Relaxed structures from a DFT study of one H2O molecule in amorphous SiOₓ with x = 1.5 (modelled as Si44O66)

They can include metastable forms, forms that only their symmetry keeps from distorting, and reference structures, such as a clean host or a free molecule. Many lattices were held, and may come from another functional. Learned potentials proposed many of the starting structures, and made any amorphous part.

A cell of the film with one added H2O (2 H, 67 O and 44 Si atoms), relaxed in r2SCAN+rVV10:
113
Lattice="12.0841 -0.2065 0.1246 -0.2069 12.0452 -0.0414 0.1246 -0.0413 11.9298" pbc="T T T"
Si 6.676 8.315 0.143
O 4.564 4.921 0.293
Si 9.6 11.231 0.48
Si 4.138 3.396 0.612
Si 3.229 8.527 0.699
O 10.55 3.902 0.91
O 2.605 3.383 1.132
Si 8.798 8.284 1.059
Si 0.719 7.144 1.171
O 9.381 9.798 1.195
O 1.188 5.605 1.251
O 9.79 0.357 1.602
O 1.935 8.128 1.62
O 5.132 2.935 1.81
Si 5.218 8.772 1.809
Si 1.689 4.315 2.092
O 11.545 7.192 2.255
Si 10.854 3.334 2.434
O 5.615 10.241 2.395
O 0.4 3.414 2.504
O 8.948 7.628 2.537
O 5.527 7.549 2.846
Si 10.015 1.216 2.947
Si 5.606 3.337 3.338
Si 10.291 7.112 3.301
O 3.588 11.705 3.295
O 5.856 4.977 3.488
H 1.85 8.956 3.523
Si 5.098 11.171 3.593
O 8.604 1.537 3.668
O 6.282 0.38 3.838
Si 5.237 6.417 3.944
O 10.896 0.316 3.968
Si 10.214 4.948 4.095
Si 2.623 4.95 4.101
O 3.613 6.293 4.101
O 1.082 11.758 4.127
Si 7.087 1.761 4.196
Si 2.779 0.223 4.473
O 2.78 1.839 4.456
H 2.649 8.073 4.473
O 10.683 8.081 4.532
O 2.122 8.888 4.451
Si 3.771 3.089 4.797
O 5.048 10.257 4.938
O 11.545 5.108 5.035
Si 11.744 11.778 4.991
O 9.005 4.559 5.153
O 5.855 6.934 5.329
Si 0.886 4.99 5.581
O 11.26 10.387 5.623
Si 10.79 8.874 5.934
O 3.136 11.806 5.895
O 0.08 0.988 6.115
O 0.803 3.523 6.272
Si 4.343 10.788 6.318
O 10.331 2.66 6.419
O 4.085 3.184 6.404
Si 7.176 2.216 6.533
Si 9.023 3.641 6.518
O 1.186 6.101 6.694
O 7.904 10.455 6.791
Si 11.814 2.211 6.886
Si 6.221 7.199 6.873
O 7.69 7.86 6.96
O 11.85 8.143 6.957
Si 8.761 9.081 7.107
O 5.506 11.644 7.081
O 2.432 8.304 7.249
O 7.91 0.965 7.346
Si 1.037 7.522 7.418
Si 5.118 2.862 7.633
O 6.304 5.757 7.58
O 5.09 8.09 7.628
Si 7.04 11.574 7.588
Si 3.776 9.063 7.709
O 9.213 4.523 7.876
O 11.938 2.071 8.483
O 4.418 1.808 8.674
Si 5.793 4.769 8.76
O 0.883 7.154 8.985
O 10.922 10.423 9.127
O 3.564 9.615 9.222
O 7.021 11.335 9.184
Si 9.613 9.385 9.258
Si 8.699 4.739 9.402
O 7.144 4.309 9.58
Si 0.438 1.678 9.746
O 4.766 5.597 9.726
O 8.818 6.329 9.697
O 2.046 1.954 9.876
Si 3.61 1.537 10.054
O 1.236 10.648 10.053
Si 11.89 11.22 10.177
Si 9.961 7.331 10.305
Si 2.829 10.527 10.337
Si 7.854 10.479 10.272
O 3.692 -0.039 10.404
O 9.61 3.875 10.429
Si 12.071 6.492 10.366
O 12.023 4.884 10.682
O 6.789 9.41 10.885
O 11.726 2.299 11.034
O 4.322 2.398 11.24
Si 11.007 3.735 11.248
Si 4.857 6.15 11.246
O 8.475 11.481 11.402
O 6.322 6.824 11.457
O 0.604 7.45 11.547
O 3.702 7.24 11.595
O 11.15 11.129 11.635
O 3.039 9.821 11.771
O 9.802 7.359 11.945

A cell of the film with one added H2O (2 H, 67 O and 44 Si atoms), relaxed in r2SCAN+rVV10:
113
Lattice="12.0841 -0.2065 0.1246 -0.2069 12.0452 -0.0414 0.1246 -0.0413 11.9298" pbc="T T T"
Si 6.69 8.32 0.114
O 4.612 4.877 0.289
Si 9.551 11.238 0.486
Si 4.159 3.366 0.628
Si 3.239 8.502 0.727
O 10.571 3.9 0.898
Si 8.805 8.302 1.048
O 2.618 3.389 1.121
O 1.16 5.597 1.247
Si 0.725 7.152 1.186
O 9.423 9.8 1.215
O 9.771 0.373 1.602
O 1.956 8.099 1.647
O 5.132 2.915 1.849
Si 5.244 8.777 1.798
Si 1.698 4.318 2.083
O 11.535 7.199 2.255
Si 10.874 3.335 2.424
O 5.623 10.244 2.41
O 0.417 3.404 2.502
O 8.923 7.62 2.516
O 5.613 7.547 2.813
Si 10.019 1.221 2.949
Si 10.266 7.114 3.28
O 3.592 11.717 3.302
Si 5.621 3.342 3.364
O 5.917 4.973 3.487
Si 5.096 11.168 3.606
O 8.613 1.534 3.688
O 6.29 0.363 3.89
Si 5.285 6.424 3.912
O 10.906 0.319 3.964
O 3.669 6.296 4.027
Si 2.652 4.992 4.078
Si 10.226 4.956 4.076
O 1.089 11.757 4.142
Si 7.095 1.755 4.213
O 2.791 1.862 4.446
Si 2.779 0.252 4.469
O 10.618 8.092 4.518
Si 3.769 3.119 4.811
O 4.994 10.24 4.945
O 11.565 5.192 4.991
Si 11.74 11.77 4.994
O 9.05 4.526 5.156
O 5.884 6.942 5.309
Si 0.897 5.026 5.535
O 11.257 10.368 5.61
Si 10.739 8.868 5.925
O 3.112 11.813 5.896
O 0.063 0.962 6.136
O 0.8 3.502 6.082
Si 4.317 10.799 6.33
O 4.065 3.175 6.426
Si 7.174 2.24 6.542
O 10.345 2.639 6.51
Si 9.049 3.64 6.537
O 1.142 6.049 6.751
O 7.877 10.475 6.8
Si 11.873 2.223 6.864
Si 6.19 7.202 6.864
O 11.81 8.099 6.91
O 7.642 7.891 7.009
O 2.37 8.33 7.125
Si 8.729 9.098 7.132
O 5.481 11.666 7.07
O 7.886 0.973 7.379
Si 1.005 7.511 7.402
O 6.284 5.757 7.567
O 5.016 8.063 7.592
Si 7 11.573 7.605
Si 5.107 2.869 7.651
Si 3.714 9.049 7.68
O 9.225 4.552 7.876
O 0.094 2.394 8.31
H 9.279 1.059 8.578
O 4.442 1.805 8.701
Si 5.796 4.777 8.764
O 0.902 7.223 8.989
O 10.998 10.359 9.079
O 3.455 9.558 9.197
O 6.962 11.337 9.198
Si 9.626 9.432 9.26
O 9.757 0.872 9.408
Si 8.713 4.761 9.404
O 7.16 4.315 9.567
Si 0.475 1.7 9.723
O 4.787 5.605 9.74
O 8.833 6.344 9.702
O 2.088 1.911 9.956
H 9.253 1.337 10.091
Si 3.646 1.493 10.086
O 1.219 10.695 10.136
Si 11.866 11.259 10.139
Si -0.004 6.755 10.242
Si 9.963 7.37 10.298
Si 2.81 10.502 10.35
Si 7.84 10.494 10.272
O 3.749 -0.096 10.38
O 9.615 3.877 10.429
O 12.011 4.937 10.662
O 6.811 9.335 10.788
O 11.768 2.345 11
Si 11.032 3.763 11.233
O 4.369 2.332 11.284
Si 4.885 6.128 11.272
O 6.349 6.798 11.494
O 8.334 11.437 11.512
O 3.727 7.206 11.634
O 0.615 7.475 11.561
O 11.046 11.194 11.557
O 3.06 9.782 11.77
O 9.811 7.375 11.938

A cell of the film with one added H2O (2 H, 67 O and 44 Si atoms), relaxed in r2SCAN+rVV10:
113
Lattice="12.0841 -0.2065 0.1246 -0.2069 12.0452 -0.0414 0.1246 -0.0413 11.9298" pbc="T T T"
Si 6.693 8.312 0.192
O 4.543 4.915 0.353
Si 9.539 11.272 0.545
Si 4.157 3.382 0.682
Si 3.256 8.552 0.775
O 10.572 3.977 0.93
Si 8.816 8.332 1.1
O 2.633 3.342 1.224
O 1.261 5.599 1.237
Si 0.775 7.141 1.192
O 9.312 9.879 1.356
O 9.705 0.438 1.627
O 1.962 8.134 1.67
O 5.178 2.939 1.867
Si 5.253 8.804 1.87
Si 1.711 4.325 2.131
O 11.579 7.129 2.264
Si 10.856 3.396 2.453
O 0.397 3.453 2.532
O 8.997 7.616 2.541
O 5.626 10.279 2.458
O 5.601 7.579 2.892
Si 10.027 1.273 2.971
Si 10.337 7.124 3.321
H 8.786 10.119 3.312
Si 5.642 3.361 3.394
O 3.653 11.796 3.364
O 5.906 4.997 3.522
Si 5.141 11.205 3.668
O 8.663 1.544 3.807
O 10.967 0.34 3.908
O 6.367 0.378 3.95
Si 5.264 6.438 3.969
Si 2.643 5 4.129
Si 10.227 4.983 4.14
O 3.646 6.315 4.071
O 8.415 10.042 4.206
O 1.136 11.781 4.164
Si 7.128 1.795 4.289
Si 2.812 0.298 4.52
O 2.781 1.908 4.508
O 10.764 8.127 4.515
H 8.227 10.943 4.501
Si 3.789 3.151 4.845
Si 11.984 -0.219 5.025
O 5.02 10.29 5.012
O 11.566 5.106 5.068
O 9.021 4.598 5.201
O 5.852 6.922 5.379
Si 0.911 5.036 5.626
O 11.287 10.446 5.635
Si 10.753 8.942 5.909
O 3.137 11.87 5.952
O 0.086 1.069 6.08
O 0.83 3.59 6.365
Si 4.35 10.868 6.394
O 10.349 2.724 6.509
O 4.091 3.241 6.456
Si 7.19 2.297 6.622
Si 9.044 3.711 6.585
O 1.184 6.188 6.706
O 7.92 10.603 6.841
Si 11.84 2.258 6.932
Si 6.191 7.264 6.908
O 7.621 8.006 6.988
O 11.795 8.199 6.96
Si 8.737 9.188 7.079
O 5.511 11.745 7.124
O 2.355 8.462 7.18
Si 1.003 7.611 7.418
O 7.892 1.074 7.507
O 5.004 8.109 7.631
Si 5.122 2.938 7.689
O 6.339 5.855 7.671
Si 3.727 9.122 7.735
Si 7.029 11.668 7.677
O 9.23 4.626 7.923
O 11.977 2.039 8.518
O 4.436 1.874 8.732
Si 5.811 4.839 8.817
O 0.902 7.246 8.992
Si 9.618 9.45 9.233
O 10.929 10.494 9.17
O 3.486 9.6 9.267
O 6.963 11.342 9.253
Si 8.714 4.806 9.456
O 7.162 4.36 9.626
Si 0.458 1.701 9.81
O 4.78 5.634 9.799
O 8.835 6.386 9.796
O 2.065 1.974 9.942
Si 3.629 1.553 10.104
O 1.213 10.672 10.189
Si 0.015 6.764 10.253
Si 9.995 7.422 10.309
Si 7.837 10.468 10.297
Si 11.874 11.255 10.267
O 3.702 -0.036 10.403
Si 2.817 10.538 10.404
O 9.623 3.912 10.458
O 12.027 4.943 10.668
O 6.808 9.349 10.881
O 11.748 2.36 11.069
O 4.343 2.378 11.313
Si 11.026 3.797 11.267
Si 4.868 6.156 11.33
O 8.413 11.457 11.461
O 6.345 6.796 11.571
O 0.654 7.467 11.57
O 3.739 7.27 11.667
O 11.086 11.143 11.702
O 3.087 9.85 11.836
O 9.892 7.555 11.948

A cell of the film with one added H2O (2 H, 67 O and 44 Si atoms), relaxed in r2SCAN+rVV10:
113
Lattice="12.0841 -0.2065 0.1246 -0.2069 12.0452 -0.0414 0.1246 -0.0413 11.9298" pbc="T T T"
Si 6.678 8.244 0.17
O 4.552 4.828 0.31
Si 9.47 11.259 0.442
Si 4.148 3.309 0.673
Si 3.234 8.495 0.743
O 10.613 3.966 0.835
Si 8.792 8.332 1.081
O 2.62 3.312 1.205
O 1.243 5.572 1.233
Si 0.751 7.11 1.193
O 9.255 9.884 1.266
O 9.605 0.488 1.435
O 1.949 8.095 1.659
Si 5.232 8.772 1.825
O 5.156 2.88 1.872
Si 1.704 4.294 2.119
O 11.561 7.111 2.273
Si 10.856 3.354 2.354
O 5.625 10.243 2.416
O 0.388 3.425 2.502
O 8.976 7.639 2.534
Si 10.003 1.249 2.801
O 5.586 7.544 2.846
Si 10.291 7.067 3.299
O 3.652 11.807 3.292
Si 5.627 3.318 3.394
O 5.896 4.96 3.492
O 11.02 0.269 3.591
O 8.645 1.602 3.616
Si 5.122 11.191 3.607
O 6.387 0.325 3.914
Si 5.263 6.405 3.929
O 1.098 11.784 3.996
Si 10.189 4.9 4.057
Si 2.636 4.981 4.125
O 3.647 6.29 4.059
Si 7.151 1.746 4.228
Si 2.755 0.272 4.423
O 2.771 1.884 4.473
O 10.663 7.993 4.569
Si 3.771 3.117 4.84
Si 11.704 11.809 4.804
O 4.971 10.254 4.936
O 11.542 5.023 4.966
O 9.009 4.485 5.141
O 5.88 6.915 5.321
O 11.38 10.346 5.414
Si 0.868 5.021 5.58
H 8.846 11.43 5.689
O 9.703 0.101 5.77
O 0.119 1.081 5.865
Si 10.772 8.932 5.874
O 3.031 11.78 5.856
O 0.84 3.57 6.309
Si 4.255 10.806 6.303
O 10.363 2.683 6.55
O 4.072 3.166 6.454
H 9.472 0.583 6.578
Si 7.19 2.215 6.585
Si 9.044 3.65 6.555
O 1.015 6.148 6.709
Si 11.886 2.198 6.835
O 7.73 10.438 6.797
Si 6.2 7.203 6.864
O 7.675 7.862 6.971
O 11.791 8.24 6.972
O 2.378 8.327 7.105
Si 8.712 9.115 7.079
O 5.389 11.712 7.052
Si 0.973 7.586 7.401
O 7.812 0.947 7.503
O 6.272 5.777 7.599
O 5.043 8.099 7.578
Si 6.88 11.557 7.637
Si 5.122 2.87 7.671
Si 3.714 9.052 7.665
O 9.189 4.63 7.851
O 12.065 1.886 8.399
O 4.468 1.804 8.732
Si 5.793 4.784 8.787
O 0.904 7.28 8.988
O 10.892 10.484 9.095
Si 9.601 9.423 9.204
O 3.447 9.535 9.191
O 6.817 11.203 9.199
Si 8.708 4.799 9.396
O 7.162 4.346 9.586
Si 0.484 1.638 9.739
O 4.774 5.593 9.77
O 8.829 6.376 9.751
O 2.083 1.921 9.912
Si 3.637 1.477 10.089
O 1.176 10.6 10.13
Si 0.014 6.757 10.232
Si 7.769 10.391 10.229
Si 11.853 11.215 10.207
Si 9.985 7.401 10.298
Si 2.782 10.461 10.343
O 3.472 11.927 10.317
O 9.639 3.903 10.373
O 12.05 4.927 10.584
O 6.792 9.24 10.826
O 11.748 2.34 10.942
Si 11.047 3.778 11.174
O 4.335 2.277 11.324
Si 4.864 6.086 11.313
O 8.342 11.419 11.347
O 6.34 6.718 11.571
O 0.628 7.436 11.571
O 11.029 11.11 11.617
O 3.73 7.191 11.666
O 3.051 9.763 11.768
O 9.863 7.528 11.933

A cell of the film with one added H2O (2 H, 67 O and 44 Si atoms), relaxed in r2SCAN+rVV10:
113
Lattice="12.1691 0.0529 -0.1121 0.053 12.0625 -0.1557 -0.1116 -0.1557 11.8774" pbc="T T T"
Si 7.691 4.57 -0.074
O 2.259 6.076 0.069
O 0.709 0.666 0.164
O 2.814 11.133 0.288
O 3.111 1.644 0.643
O 5.546 7.311 0.738
Si 1.852 7.527 0.678
O 0.242 7.712 0.753
O 8.726 10.987 0.808
Si 2.098 0.45 1.002
Si 11.274 6.625 0.973
O 6.835 0.909 1.228
O 7.75 4.854 1.516
O 12.111 5.343 1.565
Si 7.864 11.913 1.808
H 3.931 3.747 2.139
O 10.19 7.131 2.06
O 4.884 3.566 2.194
O 2.458 7.656 2.181
Si 5.49 7.021 2.351
O 1.849 0.412 2.609
O 6.924 10.889 2.628
O 8.876 0.682 2.846
O 2.411 5.108 2.838
Si 7.301 5.605 2.897
H 4.982 3.019 2.992
Si 3.303 6.509 2.999
O 8.337 8.668 3.013
Si 0.766 5.117 3.059
O 5.718 8.503 3.059
Si 9.068 7.215 3.251
O 10.84 2.45 3.429
Si 6.984 9.467 3.393
O 0.501 6.479 3.911
Si 9.835 1.278 3.979
Si 12.066 3.344 4.061
O 6.947 4.481 4.056
Si 1.74 0.842 4.19
O 1.242 2.392 4.299
O 10.767 0.078 4.573
O 3.427 6.804 4.592
O 3.21 0.819 4.887
O 5.128 2.632 4.929
O 7.028 9.836 4.963
O 8.852 1.9 5.1
O 0.782 8.762 5.24
Si 6.076 3.931 5.313
Si 0.249 7.216 5.327
Si 10.091 7.161 5.367
Si 0.054 11.965 5.378
O 5.612 0.038 5.489
O 11.58 3.856 5.523
Si 4.567 1.26 5.645
O 5.14 5.143 5.848
O 9.674 5.666 5.935
Si 4.224 6.493 5.982
Si 6.371 10.817 6.081
O 5.187 7.765 6.306
O 9.485 8.336 6.336
O 7.078 3.348 6.442
Si 0.576 9.94 6.353
O 1.109 6.458 6.475
Si 8.409 2.425 6.561
Si 10.551 4.483 6.607
O 11.942 0.941 6.731
O 1.974 10.245 7.139
O 9.573 3.343 7.181
Si 5.156 9.146 7.246
O 4.386 1.479 7.251
O 11.663 9.465 7.35
O 9.376 10.762 7.402
O 8.189 1.165 7.536
Si 2.414 6.515 7.46
Si 10.058 9.284 7.541
Si 7.979 11.625 7.582
O 11.396 5.079 7.835
Si 2.995 9.442 8.135
O 1.986 1.142 8.151
O 3.121 3.546 8.175
Si 0.385 1.211 8.306
O 2.393 7.928 8.303
Si 3.348 1.962 8.4
O 12.08 2.71 8.701
Si 2.316 4.779 8.95
Si 0.062 4.242 9.105
O 7.763 8.052 9.134
Si 6.255 8.659 9.238
O 12.072 0.212 9.308
Si 9.345 8.236 9.491
O 3.009 10.13 9.617
O 9.975 6.781 9.79
Si 7.362 11.343 9.823
O 3.803 1.689 9.927
O 5.356 7.562 10.025
O 6.321 10.073 10.057
O 11.518 4.692 10.384
O 6.569 0.629 10.484
Si 12.052 11.709 10.659
O 9.5 9.143 10.844
O 0.621 10.209 10.763
Si 10.3 5.637 10.904
Si 3.296 5.219 11.006
O 6.512 5.363 11.039
Si 2.206 9.942 11.016
O 9.016 4.688 11.136
O 10.509 11.586 11.06
Si 5.282 6.42 11.173
Si 9.152 10.711 11.17
Si 4.052 2.168 11.486
O 7.227 2.869 11.582
O 3.707 3.751 11.587
O 2.408 8.45 11.565
Si 6.276 1.576 11.775

A cell of the film with one added H2O (2 H, 67 O and 44 Si atoms), relaxed in r2SCAN+rVV10:
113
Lattice="12.1691 0.0529 -0.1121 0.053 12.0625 -0.1557 -0.1116 -0.1557 11.8774" pbc="T T T"
Si 7.674 4.595 -0.12
O 2.261 6.079 0.066
O 0.734 0.666 0.169
O 2.843 11.137 0.295
O 3.134 1.648 0.661
O 5.542 7.319 0.713
Si 1.864 7.531 0.678
O 0.256 7.729 0.757
O 8.694 10.952 0.781
Si 2.12 0.45 1.016
Si 11.279 6.648 0.962
O 6.879 0.933 1.209
O 7.654 4.859 1.475
O 12.098 5.365 1.568
Si 7.871 11.903 1.79
O 10.181 7.162 2.036
O 2.472 7.659 2.186
Si 5.48 7.044 2.327
O 1.871 0.389 2.614
O 6.909 10.896 2.608
O 8.903 0.638 2.828
O 2.395 5.106 2.839
Si 7.288 5.626 2.873
Si 3.296 6.48 2.993
O 5.666 8.545 3.019
O 8.295 8.648 3.013
Si 0.758 5.112 3.059
Si 9.069 7.214 3.237
O 10.809 2.461 3.402
Si 6.959 9.478 3.381
H 3.81 9.831 3.598
O 0.492 6.468 3.93
Si 9.832 1.275 3.966
Si 12.055 3.328 4.036
O 6.841 4.482 3.973
Si 1.746 0.811 4.196
O 1.204 2.354 4.261
H 2.555 9.306 4.304
O 3.196 10.034 4.321
O 10.77 0.099 4.591
O 3.418 6.807 4.582
O 3.175 0.875 4.944
O 6.987 9.845 4.946
O 5.085 2.659 4.971
O 8.825 1.898 5.062
Si 6.039 3.941 5.284
O 0.804 8.744 5.259
Si 0.247 7.199 5.351
Si 10.085 7.151 5.361
Si 0.065 11.964 5.379
O 5.598 0.066 5.469
O 11.582 3.842 5.505
Si 4.548 1.283 5.664
O 5.145 5.175 5.846
O 9.677 5.651 5.921
Si 4.214 6.508 5.98
Si 6.329 10.837 6.06
O 5.164 7.791 6.29
O 9.444 8.325 6.307
O 7.097 3.401 6.388
Si 0.558 9.938 6.361
Si 8.392 2.435 6.522
O 1.107 6.448 6.503
Si 10.554 4.463 6.59
O 11.981 0.928 6.749
O 9.575 3.32 7.155
Si 5.123 9.175 7.222
O 1.916 10.253 7.201
O 4.396 1.458 7.286
O 11.62 9.439 7.32
O 9.347 10.764 7.357
O 8.149 1.178 7.497
Si 2.419 6.516 7.484
Si 10.014 9.282 7.507
Si 7.952 11.636 7.545
O 11.396 5.054 7.823
O 3.091 3.541 8.135
Si 2.98 9.452 8.144
O 2 1.115 8.238
Si 0.394 1.193 8.333
O 2.393 7.93 8.321
Si 3.352 1.969 8.414
O 12.084 2.697 8.717
Si 2.321 4.758 8.969
Si 0.06 4.232 9.103
O 7.735 8.031 9.116
Si 6.238 8.673 9.207
O 12.043 0.202 9.328
Si 9.317 8.233 9.459
O 3.032 10.133 9.63
O 9.97 6.786 9.761
Si 7.371 11.352 9.795
O 3.822 1.786 9.952
O 5.323 7.591 10.004
O 6.338 10.079 10.038
O 11.513 4.701 10.376
O 6.563 0.63 10.466
Si 12.062 11.702 10.681
O 9.486 9.141 10.809
O 0.643 10.207 10.778
Si 10.306 5.66 10.889
Si 3.313 5.199 11.038
O 6.513 5.395 10.978
Si 2.229 9.946 11.027
O 9.019 4.719 11.147
Si 5.272 6.441 11.14
O 10.526 11.564 11.108
Si 9.154 10.707 11.153
Si 4.068 2.194 11.521
O 7.223 2.889 11.526
O 2.433 8.454 11.579
O 3.805 3.788 11.72
Si 6.3 1.58 11.754

A cell of the film with one added H2O (2 H, 67 O and 44 Si atoms), relaxed in r2SCAN+rVV10:
113
Lattice="12.1691 0.0529 -0.1121 0.053 12.0625 -0.1557 -0.1116 -0.1557 11.8774" pbc="T T T"
Si 7.677 4.59 -0.114
O 2.265 6.076 0.072
O 0.721 0.684 0.187
O 2.828 11.15 0.303
O 3.124 1.657 0.636
O 5.542 7.325 0.721
Si 1.853 7.526 0.677
O 0.235 7.69 0.755
O 8.721 10.951 0.804
Si 2.11 0.467 1.026
Si 11.273 6.592 0.976
O 6.878 0.911 1.206
O 7.688 4.873 1.478
O 12.109 5.325 1.585
Si 7.889 11.908 1.802
H 11.888 9.621 1.953
O 10.19 7.133 2.053
O 2.439 7.667 2.192
Si 5.48 7.052 2.336
O 1.912 0.496 2.629
O 0.362 10.099 2.559
O 6.942 10.902 2.636
O 8.913 0.676 2.821
O 2.413 5.122 2.855
Si 7.28 5.616 2.878
Si 3.293 6.514 3.006
O 5.7 8.534 3.04
O 8.32 8.648 3.009
H 0.941 9.437 2.969
Si 0.777 5.101 3.076
Si 9.071 7.207 3.254
O 10.889 2.418 3.427
Si 6.982 9.474 3.391
O 0.486 6.467 3.926
Si 9.853 1.271 3.973
O 6.817 4.449 3.951
Si 12.088 3.33 4.086
Si 1.74 0.841 4.214
O 1.262 2.394 4.395
O 10.733 0.069 4.62
O 3.422 6.835 4.594
O 3.179 0.746 4.967
O 5.047 2.624 4.952
O 7.021 9.827 4.961
O 8.854 1.936 5.053
Si 6.009 3.909 5.262
O 0.835 8.719 5.271
Si 0.261 7.186 5.358
Si 10.095 7.164 5.375
Si 0.054 11.937 5.357
O 5.619 0.043 5.493
O 11.547 3.87 5.519
Si 4.545 1.243 5.666
O 5.124 5.15 5.823
O 9.653 5.681 5.953
Si 4.216 6.497 5.982
Si 6.366 10.816 6.078
O 5.179 7.767 6.312
O 9.484 8.356 6.318
Si 0.591 9.926 6.349
O 7.065 3.366 6.366
Si 8.387 2.439 6.513
O 1.114 6.412 6.499
Si 10.527 4.487 6.612
O 11.979 0.893 6.741
O 9.538 3.35 7.172
Si 5.15 9.152 7.244
O 1.973 10.25 7.156
O 4.393 1.451 7.282
O 11.669 9.454 7.341
O 9.389 10.776 7.395
O 8.164 1.171 7.48
Si 2.421 6.506 7.484
Si 10.062 9.294 7.528
Si 7.985 11.633 7.56
O 11.378 5.074 7.841
O 3.097 3.542 8.136
O 1.998 1.12 8.225
Si 2.992 9.444 8.151
Si 0.39 1.19 8.317
O 2.388 7.929 8.309
Si 3.351 1.967 8.408
O 12.075 2.704 8.667
Si 2.322 4.754 8.972
Si 0.058 4.229 9.095
O 7.768 8.043 9.134
Si 6.266 8.67 9.224
O 12.05 0.225 9.339
Si 9.352 8.238 9.479
O 3.009 10.129 9.635
O 9.994 6.789 9.789
Si 7.382 11.356 9.805
O 3.83 1.781 9.941
O 5.347 7.59 10.013
O 6.346 10.084 10.041
O 11.515 4.674 10.38
O 6.572 0.637 10.461
Si 12.057 11.725 10.693
O 9.514 9.152 10.827
O 0.625 10.223 10.786
Si 10.306 5.632 10.893
Si 3.318 5.2 11.039
O 6.511 5.39 10.993
Si 2.209 9.957 11.04
O 9.011 4.698 11.119
O 10.517 11.594 11.106
Si 5.276 6.442 11.151
Si 9.162 10.716 11.168
Si 4.07 2.19 11.51
O 7.219 2.884 11.552
O 2.404 8.458 11.579
O 3.822 3.789 11.707
Si 6.298 1.571 11.76

A cell of the film with one added H2O (2 H, 67 O and 44 Si atoms), relaxed in r2SCAN+rVV10:
113
Lattice="12.1691 0.0529 -0.1121 0.053 12.0625 -0.1557 -0.1116 -0.1557 11.8774" pbc="T T T"
Si 7.682 4.602 -0.103
O 0.746 0.691 0.146
O 2.238 6.076 0.064
O 2.827 11.134 0.288
O 3.156 1.642 0.652
O 5.539 7.329 0.729
Si 1.853 7.526 0.688
O 0.238 7.719 0.823
O 8.747 10.94 0.823
Si 2.123 0.458 1.001
Si 11.277 6.595 0.97
O 6.892 0.903 1.186
O 7.689 4.872 1.491
O 12.114 5.327 1.577
Si 7.891 11.906 1.8
O 10.149 7.094 2.017
O 2.475 7.673 2.18
Si 5.486 7.049 2.344
H 11.871 9.107 2.518
O 1.863 0.412 2.6
H 10.598 9.958 2.642
O 6.94 10.904 2.63
O 8.914 0.671 2.823
O 2.414 5.128 2.856
Si 7.282 5.62 2.89
Si 3.302 6.517 3.01
O 5.707 8.532 3.048
O 8.33 8.662 3
Si 0.778 5.118 3.075
O 11.392 9.691 3.128
Si 9.075 7.213 3.252
O 10.86 2.453 3.408
Si 6.984 9.476 3.391
O 0.49 6.494 3.906
Si 9.837 1.305 3.971
O 6.813 4.454 3.963
Si 12.084 3.336 4.067
Si 1.725 0.819 4.184
O 1.25 2.376 4.308
O 10.72 0.117 4.633
O 3.425 6.839 4.596
O 3.17 0.752 4.927
O 5.042 2.622 4.949
O 8.822 1.966 5.036
O 7.028 9.838 4.96
Si 5.999 3.909 5.267
Si 0.289 7.208 5.348
O 0.938 8.705 5.331
Si 0.045 11.931 5.35
Si 10.126 7.185 5.351
O 5.601 0.038 5.49
O 11.574 3.83 5.527
Si 4.529 1.241 5.653
O 5.109 5.145 5.829
O 9.705 5.685 5.909
Si 4.211 6.498 5.987
Si 6.36 10.818 6.078
O 5.186 7.76 6.321
O 9.483 8.347 6.313
O 7.046 3.371 6.382
Si 0.604 9.93 6.35
Si 8.377 2.455 6.509
O 1.11 6.37 6.476
Si 10.547 4.485 6.594
O 12.011 0.901 6.728
O 9.534 3.367 7.153
Si 5.148 9.149 7.244
O 1.965 10.301 7.181
O 4.364 1.444 7.268
O 11.666 9.46 7.329
O 9.385 10.779 7.372
O 8.171 1.178 7.469
Si 2.406 6.506 7.472
Si 10.061 9.298 7.511
Si 7.987 11.64 7.553
O 11.384 5.067 7.834
O 3.099 3.545 8.139
Si 2.984 9.451 8.135
O 1.995 1.122 8.274
Si 0.388 1.187 8.317
O 2.358 7.941 8.275
Si 3.351 1.971 8.416
O 12.062 2.695 8.674
Si 2.318 4.758 8.971
Si 0.056 4.222 9.092
O 7.768 8.049 9.136
Si 6.265 8.675 9.23
O 12.018 0.21 9.316
Si 9.355 8.25 9.466
O 3.022 10.116 9.628
O 10.006 6.804 9.777
Si 7.39 11.367 9.805
O 3.851 1.793 9.945
O 5.35 7.596 10.024
O 6.354 10.094 10.041
O 6.578 0.653 10.447
O 11.513 4.675 10.373
Si 12.057 11.724 10.673
O 9.52 9.164 10.815
O 0.625 10.222 10.772
Si 10.317 5.649 10.881
Si 3.304 5.205 11.042
O 6.497 5.383 11.007
Si 2.208 9.945 11.02
O 9.01 4.735 11.129
O 10.527 11.599 11.126
Si 5.269 6.445 11.16
Si 9.168 10.722 11.174
Si 4.083 2.201 11.515
O 7.247 2.89 11.555
O 2.386 8.448 11.566
O 3.802 3.792 11.718
Si 6.315 1.584 11.751
